Relaxed structures: bilayer ZrTiTe4

The layers stand free in vacuum.

One layer alone (4 Te, 1 Ti and 1 Zr atoms), relaxed in r2SCAN+rVV10:
6
Lattice="3.8787 0 0 0 6.7398 0 0 0 25.92" pbc="T T F"
Te 0 4.559 14.547
Te 1.939 1.045 14.605
Zr 1.939 3.362 16.317
Ti 0 6.731 16.315
Te 1.939 5.679 18.028
Te 0 2.164 18.085
